Relaxed structures from a DFT study of interstitial H in amorphous Ga-Zn oxide (Ga:Zn = 1:2)

They can include metastable forms and reference structures, such as a clean host or a free molecule. Learned potentials proposed many of the starting structures, and made any amorphous part.

A periodic cell (Ga24HO84Zn48, charge +1), relaxed in r2SCAN:
157
Lattice="12.448 0 0 0 12.448 0 0 0 12.448" pbc="T T T"
Zn 12.287 10.469 0.045
O 6.488 0.041 0.1
Zn 8.884 2.711 0.149
O 10.792 5.926 0.192
Ga 8.351 12.233 0.216
O 11.418 12.174 0.216
Ga 11.694 4.33 0.269
Zn 6.411 4.359 0.283
Zn 9.365 9.001 0.257
Ga 8.983 5.783 0.363
Zn 4.767 7.306 0.485
O 10.749 2.833 0.625
O 2.92 12.388 0.689
Zn 11.934 7.359 0.789
O 2.93 7.657 0.824
Zn 12.028 1.435 0.942
Ga 2.457 1.692 0.891
O 7.087 2.686 0.994
O 4.061 2.553 1.146
O 5.712 9.063 1.085
O 6.085 6.052 1.237
Zn 5.608 1.326 1.291
O 0.633 4.701 1.347
Zn 7.159 7.747 1.404
Zn 2.186 10.757 1.504
O 9.014 12.037 1.878
O 8.645 8.736 2.022
O 0.284 10.684 2.1
O 1.148 1.945 2.224
O 8.775 5.37 2.21
Zn 10.856 11.577 2.24
O 12.413 7.791 2.59
Zn 2.602 7.303 2.671
Ga 5.016 9.572 2.749
O 3.538 10.624 2.811
Zn 7.417 2.501 2.919
Ga 1.014 3.888 2.94
Zn 6.877 5.423 2.945
Zn 4.252 3.277 3.046
O 6.399 0.823 3.065
O 2.751 4.487 3.229
H 9.486 6.53 3.186
Zn 7.661 11.789 3.204
O 9.243 2.478 3.342
O 4.44 7.878 3.283
O 11.485 0.621 3.397
Ga 12.354 9.457 3.404
Zn 9.816 4.275 3.534
O 6.457 10.36 3.541
O 6.096 3.796 3.68
Ga 9.106 8.746 3.736
O 10.586 10.001 3.714
Ga 0.742 1.099 3.856
O 11.772 4.574 3.953
O 9.867 6.997 3.993
Zn 3.506 12.107 3.998
Zn 11.931 6.523 4.055
O 3.908 1.708 4.232
O 7.079 6.894 4.197
O 1.786 6.878 4.343
Ga 10.079 1.276 4.383
O 1.063 2.746 4.668
O 1.685 12.281 4.672
Ga 5.411 7.391 4.791
Zn 5.657 1.012 4.853
Zn 2.883 5.394 4.901
O 9.039 12.284 4.906
O 0.687 9.578 5.08
O 8.396 9.35 5.295
O 8.636 4.403 5.404
Zn 8.464 6.349 5.445
Zn 6.77 3.708 5.543
O 4.651 5.91 5.53
Zn 6.465 10.295 5.459
Zn 9.938 10.645 5.501
O 4.751 11.788 5.537
Zn 2.782 2.426 5.643
Zn 12.095 3.634 5.676
Ga 1.187 7.932 5.745
O 10.794 2.14 5.882
O 5.377 8.779 5.938
O 12.09 6.981 6.024
O 6.923 1.729 6.135
Zn 0.955 11.274 6.137
Zn 8.231 0.362 6.637
O 2.876 4.243 6.564
Zn 9.38 3.314 6.858
Zn 3.894 9.285 6.974
Ga 3.685 12.234 6.964
O 8.952 7.189 7.081
O 2.401 7.979 7.097
O 7.363 11.081 7.08
O 2.696 1.301 7.2
Ga 4.499 5.084 7.157
Zn 10.897 7.81 7.223
O 10.362 9.739 7.178
O 5.854 3.914 7.277
Zn 8.313 9.107 7.332
O 2.541 10.779 7.258
O 11.973 12.142 7.311
O 12.325 3.334 7.62
Ga 11.389 1.489 7.735
O 9.436 1.405 7.886
Zn 6.001 2.082 7.886
Zn 1.733 3.885 8.046
O 5.014 0.363 8.221
O 9.806 4.442 8.345
Ga 11.291 10.768 8.399
Ga 6.097 11.292 8.421
O 4.99 9.876 8.489
O 4.054 6.112 8.601
Ga 9.107 6.123 8.593
Ga 2.46 7.047 8.646
Zn 11.629 4.935 8.857
O 1.198 5.722 8.995
Zn 3.014 1.177 9.144
O 10.823 6.886 9.079
Zn 1.827 10.321 9.136
O 0.023 9.596 9.187
O 8.015 9.005 9.31
O 7.524 5.949 9.423
Zn 8.561 1.166 9.557
O 11.767 1.47 9.642
O 6.966 2.268 9.603
O 2.201 2.905 9.639
O 10.116 11.353 9.712
O 7.237 11.93 9.751
O 2.221 12.009 9.932
O 2.659 8.402 9.963
Zn 7.235 4.153 10.051
Ga 8.485 10.562 10.092
Zn 4.592 9.091 10.159
Zn 11.678 8.132 10.323
Zn 4.626 5.827 10.445
Ga 0.615 2.473 10.459
Zn 7.265 7.546 10.476
Zn 6.043 0.929 10.761
Zn 10.882 0.305 10.918
O 4.145 1.292 10.913
O 12.352 4.231 10.863
Ga 1.337 5.461 10.902
O 5.497 4.217 11.034
O 5.353 7.542 11.029
O 4.593 10.695 11.242
Zn 3.799 3.247 11.251
O 3.006 5.076 11.38
Ga 3.315 11.987 11.385
O 9.056 1.023 11.472
O 0.663 7.117 11.502
O 8.325 4.412 11.787
Ga 2.076 8.317 11.788
O 8.249 10.473 11.94
O 1.094 1.905 12.103
O 11.175 8.91 12.103
O 8.286 7.391 12.17
O 1.688 10.048 12.151
Zn 6.067 10.565 12.424

A periodic cell (Ga24HO84Zn48, charge +1), relaxed in HSE06:
157
Lattice="12.448 0 0 0 12.448 0 0 0 12.448" pbc="T T T"
O 6.489 0.043 0.091
Zn 8.889 2.714 0.138
Zn 12.288 10.46 0.055
O 10.789 5.916 0.208
Ga 8.345 12.23 0.207
O 11.438 12.178 0.215
Ga 11.697 4.332 0.27
Zn 6.406 4.358 0.278
Zn 9.352 9.001 0.251
Ga 8.983 5.782 0.373
Zn 4.778 7.317 0.48
O 10.758 2.832 0.603
O 2.903 12.391 0.673
Zn 11.923 7.362 0.792
O 2.936 7.642 0.816
Zn 12.047 1.445 0.92
Ga 2.464 1.692 0.896
O 7.095 2.69 0.995
O 5.717 9.071 1.088
O 4.065 2.534 1.169
O 6.09 6.054 1.238
Zn 5.626 1.329 1.296
O 0.629 4.683 1.354
Zn 7.161 7.753 1.402
Zn 2.188 10.762 1.498
O 9.014 12.024 1.86
O 8.653 8.725 2.024
O 0.286 10.678 2.103
O 1.148 1.935 2.222
O 8.775 5.369 2.216
Zn 10.862 11.591 2.24
O 12.394 7.795 2.598
Zn 2.627 7.305 2.671
Ga 5.025 9.58 2.75
O 3.553 10.635 2.795
Zn 7.427 2.506 2.916
Ga 1.011 3.881 2.944
Zn 6.874 5.423 2.947
O 6.412 0.829 3.07
Zn 4.25 3.265 3.058
O 2.742 4.471 3.243
H 9.472 6.523 3.187
Zn 7.669 11.797 3.198
O 4.451 7.891 3.285
O 11.485 0.613 3.418
O 9.252 2.479 3.355
Ga 12.353 9.457 3.405
Zn 9.817 4.277 3.546
O 6.46 10.369 3.539
O 6.101 3.792 3.682
Ga 9.123 8.74 3.73
O 10.588 9.995 3.714
Ga 0.742 1.091 3.847
O 11.779 4.574 3.959
O 9.856 6.987 3.987
Zn 3.505 12.092 4.014
Zn 11.928 6.524 4.061
O 3.911 1.704 4.248
O 7.064 6.877 4.213
O 1.794 6.893 4.34
Ga 10.083 1.278 4.393
O 1.057 2.732 4.66
O 1.684 12.286 4.67
Ga 5.404 7.388 4.794
Zn 5.659 1.007 4.854
Zn 2.869 5.396 4.902
O 9.046 12.288 4.911
O 0.691 9.585 5.073
O 8.404 9.335 5.286
O 8.636 4.404 5.418
Zn 8.463 6.352 5.447
Zn 6.771 3.708 5.545
O 4.63 5.92 5.534
Zn 6.476 10.273 5.455
Zn 9.93 10.637 5.492
O 4.752 11.787 5.543
Zn 2.772 2.417 5.648
Zn 12.098 3.612 5.675
Ga 1.192 7.944 5.737
O 10.788 2.138 5.894
O 5.371 8.776 5.932
O 12.095 7.006 6.015
O 6.924 1.729 6.138
Zn 0.966 11.28 6.139
Zn 8.232 0.364 6.633
O 2.863 4.241 6.563
Zn 9.383 3.314 6.869
Zn 3.897 9.281 6.981
Ga 3.697 12.23 6.97
Ga 4.485 5.082 7.148
O 8.958 7.187 7.085
O 2.391 7.987 7.1
O 7.37 11.076 7.074
O 2.706 1.289 7.201
Zn 10.9 7.81 7.229
O 10.363 9.744 7.177
O 5.831 3.912 7.265
Zn 8.325 9.104 7.336
O 2.548 10.784 7.264
O 11.977 12.146 7.324
O 12.316 3.33 7.628
Ga 11.387 1.488 7.748
O 9.442 1.399 7.893
Zn 6.003 2.086 7.883
Zn 1.719 3.904 8.049
O 5.024 0.355 8.217
O 9.798 4.443 8.355
Ga 11.284 10.772 8.397
Ga 6.105 11.288 8.408
O 5.001 9.875 8.487
O 4.04 6.107 8.588
Ga 9.11 6.125 8.592
Ga 2.457 7.051 8.642
Zn 11.614 4.924 8.88
O 1.195 5.732 8.995
Zn 2.986 1.171 9.141
O 10.821 6.885 9.082
Zn 1.814 10.328 9.135
O 0.013 9.603 9.185
O 8.02 9.012 9.314
O 7.533 5.952 9.421
Zn 8.553 1.168 9.558
O 6.965 2.272 9.6
O 2.193 2.907 9.632
O 11.773 1.473 9.652
O 10.116 11.349 9.713
O 7.238 11.927 9.739
O 2.215 12.007 9.941
O 2.657 8.392 9.968
Zn 7.234 4.16 10.06
Ga 8.484 10.568 10.087
Zn 4.581 9.098 10.155
Zn 11.68 8.135 10.326
Zn 4.623 5.837 10.431
Ga 0.614 2.482 10.462
Zn 7.268 7.544 10.475
Zn 6.036 0.925 10.746
Zn 10.88 0.299 10.921
O 4.14 1.295 10.903
O 12.355 4.238 10.862
Ga 1.332 5.471 10.894
O 5.491 4.225 11.029
O 5.355 7.549 11.022
Zn 3.788 3.259 11.201
O 4.587 10.701 11.239
O 2.999 5.085 11.358
Ga 3.32 11.999 11.379
O 9.056 1.017 11.471
O 0.662 7.116 11.505
O 8.323 4.418 11.794
Ga 2.077 8.307 11.791
O 8.245 10.476 11.929
O 1.115 1.936 12.102
O 11.168 8.908 12.109
O 8.287 7.383 12.174
O 1.684 10.028 12.159
Zn 6.061 10.568 12.415

A periodic cell (Ga24HO84Zn48, charge +1), relaxed in r2SCAN:
157
Lattice="12.448 0 0 0 12.448 0 0 0 12.448" pbc="T T T"
O 6.518 0.097 0.141
Zn 8.96 2.864 0.058
Zn 12.285 10.527 0.135
Zn 6.129 10.565 0.107
Zn 6.688 4.557 0.224
Ga 8.382 12.323 0.229
Zn 9.336 9.079 0.257
O 11.356 12.215 0.267
Ga 11.736 4.431 0.397
O 10.697 5.952 0.374
Zn 4.841 7.37 0.588
Zn 11.872 7.439 0.796
O 2.907 12.355 0.795
Ga 2.411 1.648 0.917
O 2.977 7.686 0.899
O 7.212 2.839 1.004
Zn 11.933 1.475 1.067
O 4.02 2.568 1.117
O 10.682 3.041 1.065
O 5.862 9.02 1.2
Zn 5.68 1.459 1.269
O 6.166 6.069 1.295
Zn 7.401 7.554 1.381
O 0.66 4.799 1.484
Zn 2.167 10.704 1.574
O 8.992 12.125 1.911
O 8.79 8.625 2.047
O 0.276 10.729 2.198
O 1.158 1.956 2.277
Zn 10.811 11.574 2.296
O 0.106 7.858 2.54
Zn 10.139 4.107 2.812
Zn 2.509 7.38 2.758
Ga 5.019 9.501 2.801
Zn 7.428 2.65 2.948
O 3.477 10.485 2.891
Zn 4.25 3.235 3.04
Ga 1.074 3.854 3.001
O 8.787 5.365 3.043
O 6.426 0.959 3.051
Zn 6.847 5.444 3.056
Zn 7.611 11.852 3.194
O 11.422 0.755 3.326
O 2.79 4.446 3.32
O 4.379 7.844 3.404
Ga 12.323 9.461 3.474
O 6.311 10.538 3.576
O 9.146 2.677 3.738
O 10.574 10.099 3.715
O 6.003 3.812 3.777
Zn 11.955 6.444 3.792
Ga 9.202 8.671 3.782
Ga 0.717 1.049 3.877
O 11.847 4.511 3.91
Zn 3.418 11.984 4.052
O 3.835 1.608 4.15
O 7.068 6.967 4.275
Ga 10.051 1.294 4.439
O 1.602 6.78 4.427
O 10.327 7.355 4.531
O 1.077 2.665 4.714
O 1.561 12.152 4.681
Zn 5.591 0.941 4.805
H 8.724 3.69 4.919
Zn 2.9 5.42 4.945
Ga 5.423 7.4 4.907
O 8.955 12.349 4.926
Zn 8.726 6.133 4.977
O 0.498 9.387 5.232
O 8.337 9.414 5.236
Zn 6.444 10.323 5.467
Zn 9.828 10.718 5.487
Zn 2.84 2.42 5.571
Zn 12.058 3.55 5.622
O 4.624 11.809 5.617
Zn 6.479 3.689 5.671
O 8.427 4.224 5.721
O 4.633 5.926 5.654
Ga 1.092 7.759 5.926
O 10.796 2.07 5.952
O 5.364 8.828 6.009
O 6.73 1.707 6.182
Zn 0.868 11.147 6.174
Zn 10.676 7.866 6.446
O 2.862 4.208 6.581
Zn 8.132 0.437 6.658
O 12.205 6.738 6.692
O 8.922 7.156 6.995
Zn 3.857 9.319 7.021
Ga 3.571 12.261 7.045
Zn 9.439 3.267 7.107
O 2.432 7.965 7.137
O 10.303 9.727 7.093
O 7.288 11.15 7.077
O 2.668 1.406 7.264
Ga 4.399 5.102 7.282
Zn 8.237 9.032 7.254
O 2.45 10.794 7.326
O 11.935 12.08 7.353
O 12.392 3.231 7.546
O 5.732 3.905 7.465
Ga 11.414 1.436 7.762
O 9.402 1.436 7.946
Zn 5.869 2.035 7.949
Zn 1.831 3.308 7.917
O 10.132 4.707 8.128
Zn 11.973 5.266 8.067
O 4.897 0.34 8.326
Ga 11.22 10.673 8.38
Ga 6.051 11.284 8.441
Ga 9.136 6.191 8.534
O 4.899 9.912 8.569
O 3.994 6.14 8.713
Ga 2.41 7.087 8.725
O 1.094 5.855 9.099
O 7.859 9.092 9.215
O 12.409 9.553 9.225
Zn 1.773 10.295 9.227
Zn 3.049 1.135 9.314
O 7.52 5.949 9.347
Zn 8.518 1.185 9.613
O 6.906 2.262 9.624
O 11.759 1.455 9.666
O 2.156 2.842 9.727
O 10.075 11.323 9.703
O 7.2 11.962 9.763
Zn 7.084 4.176 9.923
O 10.249 6.827 9.964
O 2.614 8.444 10.041
O 2.244 11.954 10.033
Ga 8.427 10.569 10.085
Zn 4.539 9.122 10.246
Zn 7.128 7.61 10.323
Zn 11.639 8.155 10.37
Ga 0.559 2.491 10.546
Zn 4.524 5.839 10.567
Zn 6.01 0.899 10.791
Zn 10.903 0.241 10.908
Ga 1.264 5.444 10.924
O 4.136 1.278 11.045
O 12.343 4.185 11.088
O 5.524 4.281 11.133
O 5.307 7.551 11.077
O 2.937 5.041 11.437
O 4.632 10.675 11.392
O 9.12 1.121 11.501
Zn 3.87 3.275 11.5
O 8.485 4.496 11.538
Ga 9.405 6.11 11.51
Ga 3.322 11.931 11.502
O 0.632 7.122 11.581
Ga 2.058 8.296 11.88
O 8.254 10.558 11.95
O 8.278 7.518 11.968
O 0.984 1.825 12.185
O 11.165 8.99 12.168
O 1.666 10.041 12.222

A periodic cell (Ga24HO84Zn48, charge +1), relaxed in HSE06:
157
Lattice="12.448 0 0 0 12.448 0 0 0 12.448" pbc="T T T"
O 6.523 0.103 0.133
Zn 8.96 2.865 0.059
Zn 12.285 10.516 0.147
Zn 6.129 10.568 0.097
Zn 6.697 4.567 0.23
Ga 8.38 12.319 0.22
Zn 9.325 9.078 0.254
O 11.367 12.216 0.264
Ga 11.739 4.429 0.391
O 10.699 5.944 0.372
Zn 4.851 7.384 0.578
Zn 11.867 7.435 0.799
O 2.898 12.357 0.78
Ga 2.408 1.643 0.916
O 2.983 7.676 0.895
O 7.217 2.848 1.011
Zn 11.939 1.48 1.051
O 4.014 2.56 1.117
O 10.686 3.044 1.056
O 5.864 9.031 1.204
Zn 5.696 1.463 1.271
O 6.168 6.077 1.301
Zn 7.4 7.562 1.379
O 0.661 4.781 1.476
Zn 2.17 10.707 1.566
O 8.989 12.102 1.894
O 8.796 8.617 2.051
O 0.279 10.723 2.202
O 1.153 1.946 2.272
Zn 10.813 11.58 2.299
O 0.089 7.858 2.546
Zn 10.138 4.103 2.818
Zn 2.538 7.373 2.76
Ga 5.027 9.51 2.805
O 3.49 10.494 2.876
Zn 7.431 2.658 2.955
Zn 4.242 3.233 3.046
Ga 1.07 3.847 2.992
O 8.771 5.345 3.045
O 6.431 0.965 3.053
Zn 6.83 5.446 3.064
Zn 7.613 11.862 3.189
O 11.42 0.747 3.339
O 2.777 4.438 3.324
O 4.389 7.859 3.41
Ga 12.325 9.458 3.473
O 6.316 10.543 3.579
O 9.152 2.669 3.741
O 10.581 10.095 3.716
O 5.999 3.806 3.783
Zn 11.964 6.446 3.808
Ga 9.222 8.673 3.777
Ga 0.713 1.042 3.866
O 11.853 4.51 3.903
O 3.834 1.607 4.15
Zn 3.413 11.97 4.065
O 7.048 6.943 4.301
Ga 10.053 1.292 4.445
O 1.607 6.795 4.427
O 10.321 7.348 4.529
O 1.072 2.653 4.699
O 1.556 12.156 4.679
Zn 5.584 0.941 4.805
H 8.732 3.687 4.921
Zn 2.878 5.409 4.949
Ga 5.411 7.397 4.918
O 8.962 12.352 4.931
Zn 8.718 6.128 4.967
O 0.499 9.389 5.228
O 8.348 9.398 5.231
Zn 6.461 10.298 5.463
Zn 9.822 10.711 5.481
Zn 2.829 2.405 5.565
Zn 12.059 3.528 5.609
O 4.617 11.815 5.623
Zn 6.492 3.687 5.677
O 8.438 4.214 5.721
O 4.598 5.941 5.661
Ga 1.099 7.77 5.924
O 10.793 2.064 5.957
O 5.358 8.827 6.007
O 6.726 1.705 6.183
Zn 0.875 11.153 6.176
Zn 10.675 7.863 6.44
O 2.851 4.198 6.577
Zn 8.13 0.44 6.653
O 12.214 6.743 6.676
O 8.936 7.157 7.012
Zn 3.859 9.32 7.029
Zn 9.453 3.275 7.114
O 2.421 7.98 7.148
O 10.307 9.731 7.093
O 7.291 11.15 7.072
Ga 3.576 12.261 7.054
O 2.674 1.401 7.264
Ga 4.38 5.098 7.273
Zn 8.254 9.025 7.263
O 2.451 10.804 7.332
O 5.711 3.906 7.449
O 11.932 12.083 7.361
O 12.383 3.228 7.539
Ga 11.408 1.434 7.769
O 9.405 1.441 7.949
Zn 5.871 2.043 7.947
Zn 1.821 3.279 7.903
O 10.139 4.715 8.133
Zn 11.981 5.272 8.056
O 4.9 0.34 8.327
Ga 11.214 10.676 8.38
Ga 6.054 11.287 8.427
Ga 9.144 6.191 8.543
O 4.906 9.918 8.567
O 3.976 6.132 8.702
Ga 2.405 7.092 8.727
O 1.084 5.877 9.107
O 7.858 9.1 9.219
O 12.398 9.565 9.232
Zn 1.763 10.302 9.231
Zn 3.04 1.138 9.323
O 7.53 5.947 9.345
Zn 8.514 1.189 9.613
O 6.908 2.267 9.62
O 11.759 1.459 9.669
O 2.141 2.838 9.716
O 10.071 11.322 9.701
O 7.201 11.964 9.75
Zn 7.088 4.181 9.943
O 10.244 6.831 9.974
O 2.613 8.439 10.048
O 2.251 11.954 10.041
Ga 8.424 10.576 10.078
Zn 4.531 9.13 10.243
Zn 7.134 7.605 10.319
Zn 11.64 8.158 10.383
Ga 0.557 2.495 10.545
Zn 4.52 5.843 10.551
Zn 6.009 0.896 10.778
Zn 10.901 0.238 10.907
Ga 1.263 5.447 10.92
O 4.138 1.284 11.045
O 12.349 4.187 11.088
O 5.529 4.298 11.143
O 5.308 7.556 11.067
O 2.934 5.045 11.422
O 4.631 10.681 11.39
O 9.119 1.118 11.501
Zn 3.885 3.291 11.53
O 8.49 4.5 11.541
Ga 9.408 6.111 11.514
Ga 3.336 11.945 11.498
O 0.636 7.119 11.589
Ga 2.059 8.287 11.885
O 8.251 10.56 11.938
O 8.278 7.511 11.97
O 0.991 1.841 12.182
O 11.158 8.987 12.178
O 1.66 10.022 12.229

A periodic cell (Ga24HO84Zn48, charge +1), relaxed in r2SCAN:
157
Lattice="12.448 0 0 0 12.448 0 0 0 12.448" pbc="T T T"
Zn 6.093 10.595 0.017
O 6.527 0.05 0.077
Zn 12.281 10.396 0.116
Zn 8.936 2.69 0.167
Zn 6.323 4.166 0.249
O 11.466 12.142 0.206
Ga 8.389 12.236 0.2
Ga 11.692 4.364 0.319
Ga 8.887 5.761 0.342
O 10.716 5.919 0.346
Zn 9.144 8.859 0.275
Zn 5.993 7.393 0.457
O 10.8 2.828 0.635
O 3.04 12.38 0.725
Zn 11.872 7.408 0.799
Zn 12.074 1.418 0.91
Ga 2.521 1.679 0.859
O 7.127 2.598 0.973
O 2.885 7.422 0.978
Zn 3.42 5.508 1.113
O 5.793 9.14 1.126
O 4.099 2.583 1.156
O 5.497 5.66 1.231
Zn 5.628 1.287 1.297
O 0.71 4.756 1.325
Zn 2.214 10.781 1.522
O 9.021 12 1.868
O 8.95 8.246 2.145
O 1.214 1.971 2.179
O 8.564 5.452 2.169
H 8.696 7.294 2.187
O 0.328 10.736 2.167
Zn 10.882 11.605 2.218
O 0.069 7.866 2.571
Ga 5.058 9.552 2.743
Zn 7.402 2.58 2.919
Ga 1.053 3.899 2.893
Zn 6.689 5.542 2.863
Zn 2.536 7.632 2.857
O 3.495 10.528 2.88
O 2.866 4.613 2.978
O 6.401 0.885 3.082
Zn 4.308 3.208 3.083
O 9.255 2.611 3.209
Zn 7.671 11.851 3.216
O 11.504 0.727 3.282
O 4.412 7.942 3.437
Zn 9.703 4.466 3.487
Ga 12.377 9.501 3.459
O 6.407 10.476 3.547
O 6.077 3.839 3.696
O 10.607 10.075 3.687
Ga 0.766 1.131 3.806
O 11.767 4.602 3.885
Zn 11.983 6.52 3.929
Ga 9.298 8.667 3.878
Zn 3.471 12.036 4.043
Ga 10.074 1.395 4.245
O 7.084 6.862 4.232
O 3.877 1.694 4.254
O 1.664 6.838 4.434
O 1.154 2.828 4.555
O 10.245 7.249 4.623
O 1.633 12.286 4.671
Zn 2.937 5.41 4.802
O 9.027 12.413 4.826
Zn 5.644 0.997 4.862
Ga 5.471 7.435 4.878
O 0.625 9.472 5.19
O 8.391 9.459 5.24
O 8.639 4.412 5.354
Zn 8.496 6.339 5.446
Zn 6.481 10.356 5.445
Zn 6.791 3.724 5.542
Zn 9.893 10.798 5.45
Zn 12.118 3.618 5.588
O 4.609 5.977 5.571
O 4.729 11.788 5.559
Zn 2.782 2.423 5.684
O 10.797 2.159 5.763
Ga 1.194 7.857 5.927
O 6.908 1.747 6.119
O 5.515 8.797 6.056
Zn 0.963 11.254 6.156
O 2.862 4.268 6.521
Zn 8.291 0.467 6.614
O 12.282 6.833 6.6
Zn 10.695 7.901 6.567
Zn 9.55 3.402 6.783
Zn 3.971 9.313 7.009
Ga 3.711 12.232 7.019
O 8.867 7.271 7.092
O 10.374 9.801 7.054
O 7.401 11.166 7.059
O 2.713 1.301 7.232
Ga 4.481 5.082 7.164
O 2.523 7.985 7.163
O 5.84 3.919 7.26
Zn 8.285 9.177 7.296
O 2.557 10.779 7.277
O 11.998 12.134 7.297
O 0.055 3.108 7.434
Ga 11.488 1.497 7.715
O 9.517 1.496 7.864
Zn 6.019 2.096 7.878
Zn 1.723 3.849 8.031
O 10.209 4.733 7.964
O 5.049 0.377 8.239
Zn 11.889 5.727 8.235
Ga 11.302 10.734 8.35
Ga 6.154 11.318 8.427
O 5.009 9.933 8.537
Ga 9.251 6.186 8.568
O 4.077 6.031 8.68
Ga 2.555 7.069 8.724
O 1.287 5.733 9.052
Zn 2.973 1.171 9.168
O 0.049 9.658 9.236
Zn 1.84 10.338 9.164
O 10.761 7.027 9.257
O 8.006 9.064 9.273
O 7.663 5.87 9.362
Zn 8.639 1.176 9.534
O 11.825 1.466 9.644
O 7.021 2.262 9.581
O 2.233 2.956 9.679
O 10.139 11.354 9.667
O 7.295 11.954 9.756
Zn 7.24 4.14 10.024
O 2.25 12 9.978
O 2.734 8.35 10.091
Ga 8.524 10.574 10.106
Zn 4.634 9.11 10.209
Zn 7.347 7.526 10.291
Zn 11.647 8.25 10.382
Ga 0.602 2.522 10.492
Zn 4.669 5.876 10.538
Zn 6.091 0.93 10.739
Zn 10.955 0.263 10.894
O 4.183 1.288 10.901
O 5.455 4.184 10.945
O 12.416 4.214 11.018
Ga 1.288 5.486 10.953
O 5.484 7.552 10.974
Zn 3.77 3.234 11.072
O 4.646 10.717 11.25
Ga 3.385 12.004 11.396
O 9.123 1.008 11.459
O 2.979 5.102 11.602
O 0.652 7.14 11.56
O 8.269 4.359 11.79
Ga 2.152 8.222 11.935
O 8.282 10.455 11.952
O 1.169 1.804 12.06
O 8.025 7.307 12.199
O 11.047 8.919 12.186
O 1.696 9.945 12.264

A periodic cell (Ga24HO84Zn48, charge +1), relaxed in HSE06:
157
Lattice="12.448 0 0 0 12.448 0 0 0 12.448" pbc="T T T"
Zn 6.086 10.593 0.003
O 6.526 0.048 0.067
Zn 12.286 10.389 0.133
Zn 8.938 2.69 0.152
Zn 6.325 4.171 0.246
O 11.48 12.143 0.21
Ga 8.381 12.228 0.191
Ga 11.694 4.36 0.315
Ga 8.89 5.761 0.346
Zn 9.141 8.859 0.281
O 10.715 5.907 0.353
Zn 6.009 7.401 0.446
O 10.804 2.826 0.619
O 3.031 12.38 0.71
Zn 11.866 7.4 0.803
Zn 12.086 1.425 0.893
Ga 2.521 1.674 0.865
O 7.128 2.598 0.963
O 2.872 7.412 0.991
Zn 3.428 5.512 1.106
O 5.796 9.146 1.125
O 4.094 2.571 1.164
O 5.504 5.666 1.228
Zn 5.637 1.287 1.292
O 0.706 4.731 1.324
Zn 2.217 10.781 1.515
O 9.017 11.987 1.851
O 8.935 8.232 2.149
O 1.21 1.958 2.177
O 8.567 5.462 2.171
H 8.702 7.278 2.19
O 0.33 10.729 2.174
Zn 10.882 11.615 2.218
O 0.045 7.864 2.582
Ga 5.072 9.559 2.742
Zn 7.405 2.58 2.904
Ga 1.05 3.893 2.893
Zn 6.691 5.54 2.867
Zn 2.564 7.64 2.873
O 3.509 10.531 2.865
O 2.857 4.607 2.99
O 6.403 0.888 3.078
Zn 4.305 3.205 3.087
O 9.256 2.612 3.214
Zn 7.673 11.859 3.207
O 11.499 0.718 3.303
O 4.428 7.957 3.442
Zn 9.702 4.463 3.497
Ga 12.368 9.497 3.458
O 6.414 10.481 3.548
O 6.081 3.834 3.692
O 10.602 10.068 3.681
Ga 0.763 1.122 3.797
O 11.782 4.604 3.888
Zn 11.986 6.521 3.943
Ga 9.302 8.66 3.87
Zn 3.472 12.021 4.052
Ga 10.071 1.399 4.249
O 3.879 1.695 4.26
O 7.066 6.844 4.253
O 1.671 6.862 4.445
O 1.151 2.812 4.543
O 10.238 7.245 4.62
O 1.637 12.291 4.667
Zn 2.92 5.412 4.808
O 9.028 12.418 4.825
Zn 5.643 1 4.856
Ga 5.463 7.433 4.887
O 8.394 9.44 5.235
O 0.619 9.479 5.187
O 8.641 4.417 5.365
Zn 6.486 10.339 5.443
Zn 9.876 10.789 5.433
Zn 6.795 3.725 5.539
Zn 8.491 6.344 5.456
Zn 12.123 3.588 5.58
O 4.585 5.991 5.579
O 4.731 11.792 5.561
Zn 2.772 2.413 5.682
O 10.78 2.164 5.764
Ga 1.197 7.877 5.933
O 6.909 1.749 6.117
O 5.506 8.796 6.056
Zn 0.966 11.264 6.15
O 2.851 4.262 6.519
Zn 10.685 7.913 6.547
Zn 8.291 0.473 6.607
O 12.281 6.86 6.597
Zn 9.563 3.412 6.791
Zn 3.973 9.311 7.025
O 10.369 9.812 7.048
Ga 3.725 12.237 7.02
O 8.877 7.269 7.101
O 7.407 11.164 7.054
O 2.733 1.3 7.235
O 5.822 3.918 7.244
Ga 4.468 5.077 7.155
O 2.506 8.003 7.186
Zn 8.294 9.175 7.302
O 2.561 10.796 7.276
O 12.004 12.135 7.312
O 0.059 3.078 7.429
Ga 11.488 1.49 7.734
O 9.526 1.488 7.87
Zn 6.027 2.101 7.873
Zn 1.711 3.847 8.03
O 10.228 4.745 7.963
O 5.061 0.372 8.235
Zn 11.891 5.771 8.237
Ga 11.288 10.737 8.346
Ga 6.161 11.314 8.416
O 5.017 9.935 8.54
Ga 9.265 6.187 8.57
O 4.065 6.02 8.669
Ga 2.555 7.064 8.73
O 1.285 5.735 9.052
Zn 1.804 10.392 9.136
Zn 2.964 1.178 9.168
O 0.04 9.67 9.233
O 10.756 7.034 9.276
O 8.01 9.07 9.276
O 7.683 5.867 9.36
Zn 8.636 1.175 9.534
O 7.026 2.266 9.574
O 11.828 1.465 9.658
O 2.226 2.958 9.679
O 10.137 11.346 9.67
O 7.296 11.95 9.745
Zn 7.24 4.146 10.035
O 2.246 12.016 9.988
O 2.751 8.301 10.12
Ga 8.521 10.577 10.105
Zn 4.622 9.108 10.208
Zn 7.355 7.521 10.286
Zn 11.651 8.258 10.393
Ga 0.601 2.527 10.497
Zn 4.664 5.885 10.527
Zn 6.092 0.927 10.724
Zn 10.952 0.253 10.9
O 4.187 1.292 10.894
O 5.453 4.193 10.944
O 12.421 4.216 11.019
Ga 1.286 5.486 10.951
O 5.497 7.552 10.965
Zn 3.769 3.242 11.055
O 4.634 10.718 11.248
Ga 3.393 12.016 11.39
O 9.121 0.998 11.459
O 2.976 5.109 11.593
O 0.651 7.132 11.566
O 8.269 4.365 11.797
Ga 2.15 8.206 11.945
O 8.279 10.453 11.945
O 1.183 1.823 12.061
O 8.035 7.302 12.197
O 11.046 8.918 12.197
O 1.693 9.923 12.274
